Relaxed structures from a DFT study of Hdmap adsorbed on Si-terminated NiSi2(111)

They can include metastable forms and reference structures, such as a clean host or a free molecule. Learned potentials proposed many of the starting structures, and made any amorphous part.

A slab (C5H13NNi36OSi72), relaxed in rev-vdW-DF2 with the first 54 atoms held:
128
Lattice="11.5344 0 0 -5.7672 9.9891 0 0 0 30" pbc="T T F"
Si 0 2.22 6
Si 3.845 2.22 6
Si 7.69 2.22 6
Si -1.922 5.55 6
Si 1.922 5.55 6
Si 5.767 5.55 6
Si -3.845 8.879 6
Si 0 8.879 6
Si 3.845 8.879 6
Ni 1.922 1.11 6.785
Ni 5.767 1.11 6.785
Ni 9.612 1.11 6.785
Ni 0 4.44 6.785
Ni 3.845 4.44 6.785
Ni 7.69 4.44 6.785
Ni -1.922 7.769 6.785
Ni 1.922 7.769 6.785
Ni 5.767 7.769 6.785
Si 0 0 7.57
Si 3.845 0 7.57
Si 7.69 0 7.57
Si -1.922 3.33 7.57
Si 1.922 3.33 7.57
Si 5.767 3.33 7.57
Si -3.845 6.659 7.57
Si 0 6.659 7.57
Si 3.845 6.659 7.57
Si 1.922 1.11 9.139
Si 5.767 1.11 9.139
Si 9.612 1.11 9.139
Si 0 4.44 9.139
Si 3.845 4.44 9.139
Si 7.69 4.44 9.139
Si -1.922 7.769 9.139
Si 1.922 7.769 9.139
Si 5.767 7.769 9.139
Ni 0 0 9.924
Ni 3.845 0 9.924
Ni 7.69 0 9.924
Ni -1.922 3.33 9.924
Ni 1.922 3.33 9.924
Ni 5.767 3.33 9.924
Ni -3.845 6.659 9.924
Ni 0 6.659 9.924
Ni 3.845 6.659 9.924
Si 0 2.22 10.709
Si 3.845 2.22 10.709
Si 7.69 2.22 10.709
Si -1.922 5.55 10.709
Si 1.922 5.55 10.709
Si 5.767 5.55 10.709
Si -3.845 8.879 10.709
Si 0 8.879 10.709
Si 3.845 8.879 10.709
Si -1.889 3.311 12.272
Si 1.956 3.312 12.271
Si 5.802 3.311 12.271
Si -3.812 6.639 12.272
Si 0.035 6.638 12.272
Si 3.878 6.64 12.275
Si -5.735 9.969 12.272
Si -1.889 9.97 12.273
Si 1.958 9.97 12.272
Ni 0.036 2.199 13.062
Ni 3.882 2.202 13.065
Ni 7.727 2.199 13.062
Ni -1.886 5.528 13.063
Ni 1.957 5.527 13.064
Ni 5.805 5.527 13.064
Ni -3.811 8.857 13.065
Ni 0.038 8.858 13.063
Ni 3.882 8.86 13.064
Si 1.961 1.088 13.843
Si 5.806 1.088 13.843
Si 9.651 1.087 13.848
Si 0.039 4.417 13.849
Si 7.729 4.417 13.848
Si -1.883 7.747 13.843
Si 3.884 4.422 13.857
Si 1.965 7.744 13.854
Si 5.803 7.743 13.854
Si 0.057 2.185 15.44
Si 3.9 2.202 15.44
Si 7.743 2.187 15.438
Si -1.864 5.52 15.44
Si -3.801 8.841 15.439
Si 0.065 8.841 15.438
Si 1.964 5.51 15.453
Si 5.835 5.508 15.45
Si 3.901 8.859 15.452
Ni 1.982 1.075 16.149
Ni 5.818 1.079 16.149
Ni -1.865 7.741 16.15
Ni 9.668 1.083 16.158
Ni 0.049 4.404 16.159
Ni 3.9 4.422 16.168
Ni 7.752 4.402 16.157
Ni 1.99 7.73 16.16
Ni 5.809 7.727 16.162
Si -1.868 3.297 16.875
Si 1.977 3.294 16.881
Si 5.818 3.297 16.889
Si -3.784 6.63 16.873
Si 0.057 6.633 16.89
Si 3.898 6.622 16.942
Si -5.705 9.955 16.887
Si -1.867 9.957 16.856
Si 1.969 9.962 16.874
H 4.231 8.722 18.678
N 3.902 6.671 19.031
H 5.374 5.16 19.061
H 1.853 6.137 19.111
H 3.003 4.769 19.216
H 6.011 6.826 19.19
H 2.612 8.307 19.299
C 3.686 8.104 19.414
C 2.807 5.8 19.54
C 5.207 6.151 19.509
H 10.17 0.639 20.177
H 2.768 5.863 20.635
H 5.191 6.061 20.605
H 8.557 0.252 20.838
C 4.157 8.555 20.788
C 9.634 0.055 20.941
H 5.249 8.393 20.874
O 3.478 7.771 21.786
H 9.965 0.41 21.93
H 3.673 8.158 22.656

A slab (C5H13NNi36OSi72), relaxed in rev-vdW-DF2 with the first 54 atoms held:
128
Lattice="11.5344 0 0 -5.7672 9.9891 0 0 0 30" pbc="T T F"
Si 0 2.22 6
Si 3.845 2.22 6
Si 7.69 2.22 6
Si -1.922 5.55 6
Si 1.922 5.55 6
Si 5.767 5.55 6
Si -3.845 8.879 6
Si 0 8.879 6
Si 3.845 8.879 6
Ni 1.922 1.11 6.785
Ni 5.767 1.11 6.785
Ni 9.612 1.11 6.785
Ni 0 4.44 6.785
Ni 3.845 4.44 6.785
Ni 7.69 4.44 6.785
Ni -1.922 7.769 6.785
Ni 1.922 7.769 6.785
Ni 5.767 7.769 6.785
Si 0 0 7.57
Si 3.845 0 7.57
Si 7.69 0 7.57
Si -1.922 3.33 7.57
Si 1.922 3.33 7.57
Si 5.767 3.33 7.57
Si -3.845 6.659 7.57
Si 0 6.659 7.57
Si 3.845 6.659 7.57
Si 1.922 1.11 9.139
Si 5.767 1.11 9.139
Si 9.612 1.11 9.139
Si 0 4.44 9.139
Si 3.845 4.44 9.139
Si 7.69 4.44 9.139
Si -1.922 7.769 9.139
Si 1.922 7.769 9.139
Si 5.767 7.769 9.139
Ni 0 0 9.924
Ni 3.845 0 9.924
Ni 7.69 0 9.924
Ni -1.922 3.33 9.924
Ni 1.922 3.33 9.924
Ni 5.767 3.33 9.924
Ni -3.845 6.659 9.924
Ni 0 6.659 9.924
Ni 3.845 6.659 9.924
Si 0 2.22 10.709
Si 3.845 2.22 10.709
Si 7.69 2.22 10.709
Si -1.922 5.55 10.709
Si 1.922 5.55 10.709
Si 5.767 5.55 10.709
Si -3.845 8.879 10.709
Si 0 8.879 10.709
Si 3.845 8.879 10.709
Si -1.89 3.307 12.272
Si 1.956 3.308 12.274
Si 5.803 3.309 12.273
Si -3.812 6.64 12.272
Si 0.033 6.64 12.272
Si 3.882 6.639 12.271
Si -5.735 9.972 12.273
Si -1.891 9.971 12.27
Si 1.957 9.97 12.274
Ni 0.033 2.2 13.076
Ni 3.885 2.197 13.071
Ni 7.726 2.198 13.066
Ni -1.889 5.526 13.058
Ni 1.962 5.528 13.06
Ni 5.806 5.526 13.065
Ni -3.81 8.86 13.063
Ni 0.031 8.862 13.053
Ni 3.884 8.857 13.063
Si 1.962 1.088 13.849
Si 3.885 4.417 13.843
Si 7.729 4.413 13.85
Si -1.884 7.747 13.841
Si 5.806 7.747 13.845
Si 1.958 7.751 13.846
Si 5.812 1.085 13.863
Si 9.646 1.083 13.865
Si 0.038 4.422 13.852
Si 3.911 2.176 15.45
Si -1.882 5.506 15.434
Si 1.989 5.516 15.432
Si 5.821 5.518 15.44
Si 3.908 8.835 15.447
Si -3.785 8.853 15.439
Si 0.04 8.856 15.433
Si 0.041 2.188 15.455
Si 7.748 2.195 15.457
Ni -1.87 7.734 16.149
Ni 1.981 1.083 16.159
Ni 5.842 1.062 16.181
Ni 9.651 1.062 16.181
Ni 0.052 4.417 16.167
Ni 3.9 4.403 16.152
Ni 7.743 4.409 16.162
Ni 1.968 7.742 16.151
Ni 5.831 7.735 16.155
Si 0.047 6.639 16.826
Si -1.868 3.295 16.911
Si 1.974 3.304 16.877
Si 5.817 3.3 16.874
Si -3.785 6.628 16.88
Si 3.905 6.625 16.884
Si -5.704 9.957 16.871
Si -1.862 9.953 16.905
Si 1.977 9.928 16.958
H 2.172 7.336 18.916
H 7.974 2.057 19.041
H 0.072 9.06 19.075
N 1.978 9.942 19.131
H 9.767 0.518 19.224
H 6.288 1.485 19.227
H 3.74 8.748 19.245
H 0.449 5.794 19.434
O 0.235 6.747 19.384
C 7.327 1.317 19.535
C 3.357 9.709 19.616
C 1.427 7.501 19.716
C 0.984 8.969 19.689
H 7.417 1.42 20.63
H 0.725 9.301 20.712
H 3.377 9.727 20.719
H 2.241 5.957 20.995
C 1.976 7.024 21.052
H 2.886 7.571 21.331
H 1.227 7.159 21.848

A slab (C5H13NNi36OSi72), relaxed in rev-vdW-DF2 with the first 54 atoms held:
128
Lattice="11.5344 0 0 -5.7672 9.9891 0 0 0 30" pbc="T T F"
Si 0 2.22 6
Si 3.845 2.22 6
Si 7.69 2.22 6
Si -1.922 5.55 6
Si 1.922 5.55 6
Si 5.767 5.55 6
Si -3.845 8.879 6
Si 0 8.879 6
Si 3.845 8.879 6
Ni 1.922 1.11 6.785
Ni 5.767 1.11 6.785
Ni 9.612 1.11 6.785
Ni 0 4.44 6.785
Ni 3.845 4.44 6.785
Ni 7.69 4.44 6.785
Ni -1.922 7.769 6.785
Ni 1.922 7.769 6.785
Ni 5.767 7.769 6.785
Si 0 0 7.57
Si 3.845 0 7.57
Si 7.69 0 7.57
Si -1.922 3.33 7.57
Si 1.922 3.33 7.57
Si 5.767 3.33 7.57
Si -3.845 6.659 7.57
Si 0 6.659 7.57
Si 3.845 6.659 7.57
Si 1.922 1.11 9.139
Si 5.767 1.11 9.139
Si 9.612 1.11 9.139
Si 0 4.44 9.139
Si 3.845 4.44 9.139
Si 7.69 4.44 9.139
Si -1.922 7.769 9.139
Si 1.922 7.769 9.139
Si 5.767 7.769 9.139
Ni 0 0 9.924
Ni 3.845 0 9.924
Ni 7.69 0 9.924
Ni -1.922 3.33 9.924
Ni 1.922 3.33 9.924
Ni 5.767 3.33 9.924
Ni -3.845 6.659 9.924
Ni 0 6.659 9.924
Ni 3.845 6.659 9.924
Si 0 2.22 10.709
Si 3.845 2.22 10.709
Si 7.69 2.22 10.709
Si -1.922 5.55 10.709
Si 1.922 5.55 10.709
Si 5.767 5.55 10.709
Si -3.845 8.879 10.709
Si 0 8.879 10.709
Si 3.845 8.879 10.709
Si -1.888 3.312 12.272
Si 1.956 3.31 12.272
Si 5.801 3.312 12.272
Si -3.812 6.64 12.275
Si 0.033 6.639 12.271
Si 3.879 6.638 12.271
Si -5.732 9.969 12.271
Si -1.89 9.969 12.272
Si 1.956 9.969 12.273
Ni 0.037 2.199 13.062
Ni 3.881 2.199 13.062
Ni 7.727 2.2 13.063
Ni -1.884 5.528 13.065
Ni 1.959 5.528 13.063
Ni 5.802 5.528 13.064
Ni -3.809 8.86 13.064
Ni 0.035 8.856 13.065
Ni 3.884 8.856 13.064
Si 1.962 1.088 13.848
Si 5.806 1.088 13.842
Si 9.652 1.087 13.842
Si 0.039 4.417 13.847
Si 3.883 4.417 13.849
Si 1.962 7.746 13.843
Si 7.729 4.421 13.853
Si -1.888 7.745 13.854
Si 5.81 7.744 13.857
Si 0.055 2.184 15.437
Si 3.903 2.188 15.441
Si 7.744 2.199 15.437
Si 1.977 5.521 15.44
Si 0.045 8.84 15.44
Si 3.911 8.84 15.44
Si -1.854 5.512 15.453
Si 5.809 5.509 15.452
Si -3.792 8.862 15.452
Ni 5.827 1.077 16.149
Ni 9.666 1.073 16.148
Ni 1.978 7.741 16.15
Ni 1.977 1.085 16.158
Ni 0.062 4.404 16.156
Ni 3.894 4.404 16.159
Ni 7.746 4.422 16.159
Ni -1.881 7.73 16.162
Ni 5.834 7.729 16.168
Si -1.866 3.287 16.868
Si 1.977 3.298 16.874
Si 5.827 3.297 16.889
Si -3.795 6.629 16.941
Si 0.059 6.634 16.888
Si 3.896 6.63 16.882
Si -5.715 9.955 16.89
Si -1.863 9.96 16.876
Si 1.978 9.958 16.856
H -1.757 6.01 18.797
N -3.76 6.612 19.035
H 8.612 4.705 19.099
H 6.326 5.067 19.128
H -4.388 8.623 19.081
H 5.674 6.734 19.213
H -2.611 8.387 19.19
C -2.625 5.716 19.414
C 6.488 6.074 19.541
C -3.586 8.008 19.515
H -0.482 4.41 20.403
H 6.503 6.03 20.641
H -3.638 8.04 20.612
H -0.633 6.905 20.718
C -2.173 5.692 20.877
H -1.92 3.525 20.959
C -1.328 4.44 21.109
O -1.456 6.879 21.24
H -3.04 5.678 21.558
H -0.932 4.444 22.133

A slab (C5H13NNi36OSi72), relaxed in rev-vdW-DF2 with the first 54 atoms held:
128
Lattice="11.5344 0 0 -5.7672 9.9891 0 0 0 30" pbc="T T F"
Si 0 2.22 6
Si 3.845 2.22 6
Si 7.69 2.22 6
Si -1.922 5.55 6
Si 1.922 5.55 6
Si 5.767 5.55 6
Si -3.845 8.879 6
Si 0 8.879 6
Si 3.845 8.879 6
Ni 1.922 1.11 6.785
Ni 5.767 1.11 6.785
Ni 9.612 1.11 6.785
Ni 0 4.44 6.785
Ni 3.845 4.44 6.785
Ni 7.69 4.44 6.785
Ni -1.922 7.769 6.785
Ni 1.922 7.769 6.785
Ni 5.767 7.769 6.785
Si 0 0 7.57
Si 3.845 0 7.57
Si 7.69 0 7.57
Si -1.922 3.33 7.57
Si 1.922 3.33 7.57
Si 5.767 3.33 7.57
Si -3.845 6.659 7.57
Si 0 6.659 7.57
Si 3.845 6.659 7.57
Si 1.922 1.11 9.139
Si 5.767 1.11 9.139
Si 9.612 1.11 9.139
Si 0 4.44 9.139
Si 3.845 4.44 9.139
Si 7.69 4.44 9.139
Si -1.922 7.769 9.139
Si 1.922 7.769 9.139
Si 5.767 7.769 9.139
Ni 0 0 9.924
Ni 3.845 0 9.924
Ni 7.69 0 9.924
Ni -1.922 3.33 9.924
Ni 1.922 3.33 9.924
Ni 5.767 3.33 9.924
Ni -3.845 6.659 9.924
Ni 0 6.659 9.924
Ni 3.845 6.659 9.924
Si 0 2.22 10.709
Si 3.845 2.22 10.709
Si 7.69 2.22 10.709
Si -1.922 5.55 10.709
Si 1.922 5.55 10.709
Si 5.767 5.55 10.709
Si -3.845 8.879 10.709
Si 0 8.879 10.709
Si 3.845 8.879 10.709
Si -1.89 3.309 12.273
Si 1.957 3.31 12.272
Si 5.799 3.309 12.271
Si -3.812 6.641 12.272
Si 0.034 6.641 12.271
Si 3.878 6.64 12.272
Si -5.733 9.968 12.272
Si -1.889 9.97 12.275
Si 1.955 9.968 12.271
Ni 0.038 2.197 13.064
Ni 3.882 2.2 13.064
Ni 7.723 2.196 13.065
Ni -1.886 5.53 13.064
Ni 1.959 5.528 13.063
Ni 5.803 5.528 13.061
Ni -3.81 8.857 13.066
Ni 0.038 8.857 13.064
Ni 3.881 8.858 13.063
Si 9.65 1.087 13.842
Si 0.039 4.417 13.843
Si 3.884 4.417 13.848
Si 7.727 4.416 13.841
Si 1.961 7.746 13.848
Si 5.806 7.746 13.848
Si 1.966 1.085 13.855
Si 5.802 1.084 13.857
Si -1.883 7.751 13.854
Si 0.066 2.18 15.44
Si 7.733 2.18 15.439
Si -1.867 5.528 15.437
Si 1.975 5.516 15.44
Si 5.823 5.515 15.437
Si 3.901 8.85 15.439
Si 3.902 2.202 15.452
Si -3.801 8.841 15.456
Si 0.069 8.838 15.45
Ni 9.666 1.081 16.149
Ni 0.052 4.405 16.15
Ni 7.747 4.402 16.147
Ni 1.993 1.071 16.163
Ni 5.811 1.068 16.168
Ni 3.901 4.414 16.158
Ni 1.985 7.732 16.157
Ni 5.817 7.734 16.157
Ni -1.865 7.75 16.161
Si -1.868 3.298 16.856
Si 1.973 3.299 16.879
Si 5.825 3.295 16.887
Si -3.791 6.618 16.872
Si 0.052 6.624 16.885
Si 3.9 6.627 16.875
Si -5.718 9.963 16.886
Si -1.86 9.957 16.944
Si 1.981 9.959 16.881
H -3.935 9.454 18.82
N -1.9 9.938 19.041
H 4.593 1.927 19.094
H -2.84 8.079 19.076
H -0.538 8.319 19.149
H 2.807 1.779 19.189
H 0.206 9.948 19.199
C -3.076 9.098 19.418
C 3.76 1.351 19.523
C -0.64 9.339 19.545
H 6.257 7.893 20.402
H 3.804 1.38 20.619
H -0.646 9.317 20.645
H 0.785 0.373 20.791
H -3.889 6.913 20.919
C -3.51 9.062 20.886
C -4.424 7.857 21.099
O 1.618 0.291 21.291
H -2.636 8.979 21.554
H 6.727 7.858 22.127

A slab (C5H13NNi36OSi72), relaxed in rev-vdW-DF2 with the first 54 atoms held:
128
Lattice="11.5344 0 0 -5.7672 9.9891 0 0 0 30" pbc="T T F"
Si 0 2.22 6
Si 3.845 2.22 6
Si 7.69 2.22 6
Si -1.922 5.55 6
Si 1.922 5.55 6
Si 5.767 5.55 6
Si -3.845 8.879 6
Si 0 8.879 6
Si 3.845 8.879 6
Ni 1.922 1.11 6.785
Ni 5.767 1.11 6.785
Ni 9.612 1.11 6.785
Ni 0 4.44 6.785
Ni 3.845 4.44 6.785
Ni 7.69 4.44 6.785
Ni -1.922 7.769 6.785
Ni 1.922 7.769 6.785
Ni 5.767 7.769 6.785
Si 0 0 7.57
Si 3.845 0 7.57
Si 7.69 0 7.57
Si -1.922 3.33 7.57
Si 1.922 3.33 7.57
Si 5.767 3.33 7.57
Si -3.845 6.659 7.57
Si 0 6.659 7.57
Si 3.845 6.659 7.57
Si 1.922 1.11 9.139
Si 5.767 1.11 9.139
Si 9.612 1.11 9.139
Si 0 4.44 9.139
Si 3.845 4.44 9.139
Si 7.69 4.44 9.139
Si -1.922 7.769 9.139
Si 1.922 7.769 9.139
Si 5.767 7.769 9.139
Ni 0 0 9.924
Ni 3.845 0 9.924
Ni 7.69 0 9.924
Ni -1.922 3.33 9.924
Ni 1.922 3.33 9.924
Ni 5.767 3.33 9.924
Ni -3.845 6.659 9.924
Ni 0 6.659 9.924
Ni 3.845 6.659 9.924
Si 0 2.22 10.709
Si 3.845 2.22 10.709
Si 7.69 2.22 10.709
Si -1.922 5.55 10.709
Si 1.922 5.55 10.709
Si 5.767 5.55 10.709
Si -3.845 8.879 10.709
Si 0 8.879 10.709
Si 3.845 8.879 10.709
Si -1.888 3.307 12.271
Si 1.956 3.31 12.274
Si 5.801 3.31 12.272
Si -3.812 6.64 12.274
Si 0.036 6.636 12.274
Si 3.877 6.641 12.271
Si -5.735 9.972 12.271
Si -1.889 9.97 12.271
Si 1.958 9.969 12.271
Ni 0.034 2.198 13.063
Ni 3.882 2.197 13.06
Ni 7.728 2.196 13.063
Ni -1.885 5.522 13.066
Ni 1.962 5.528 13.067
Ni 5.801 5.53 13.064
Ni -3.812 8.864 13.065
Ni 0.039 8.857 13.06
Ni 3.882 8.86 13.067
Si 5.806 1.088 13.844
Si 7.726 4.414 13.849
Si -1.885 7.746 13.833
Si 1.964 7.745 13.848
Si 5.804 7.748 13.846
Si 1.96 1.095 13.861
Si 9.654 1.089 13.854
Si 0.046 4.413 13.861
Si 3.883 4.413 13.864
Si 3.903 2.182 15.442
Si 7.756 2.184 15.439
Si -1.858 5.5 15.442
Si 5.814 5.527 15.437
Si 0.058 8.847 15.429
Si 3.901 8.846 15.448
Si -3.798 8.862 15.437
Si 0.044 2.185 15.452
Si 1.987 5.526 15.457
Ni -1.875 7.732 16.135
Ni 1.976 1.101 16.175
Ni 5.826 1.078 16.157
Ni 9.665 1.075 16.165
Ni 0.076 4.397 16.172
Ni 3.9 4.399 16.18
Ni 7.744 4.403 16.159
Ni 1.978 7.743 16.158
Ni 5.824 7.739 16.157
Si -1.872 9.94 16.85
Si -1.86 3.3 16.907
Si 5.824 3.306 16.853
Si -3.792 6.624 16.864
Si 0.046 6.638 16.855
Si 3.901 6.627 16.908
Si -5.708 9.959 16.888
Si 1.974 9.96 16.887
Si 1.999 3.311 16.98
H 3.806 1.632 18.648
H 0.371 4.817 19.115
H 2.003 5.554 19.117
H 6 1.72 19.193
H 0.081 2.509 19.206
N 1.971 3.435 19.175
H 1.454 1.382 19.321
H 3.912 4.197 19.326
O 5.491 2.484 19.534
C 1.381 4.747 19.533
C 4.109 2.086 19.614
C 1.077 2.358 19.65
C 3.331 3.389 19.796
H 4.556 0.172 20.507
H 1.34 4.845 20.631
C 3.943 1.059 20.726
H 0.994 2.387 20.75
H 2.903 0.721 20.831
H 3.217 3.625 20.871
H 4.275 1.485 21.685
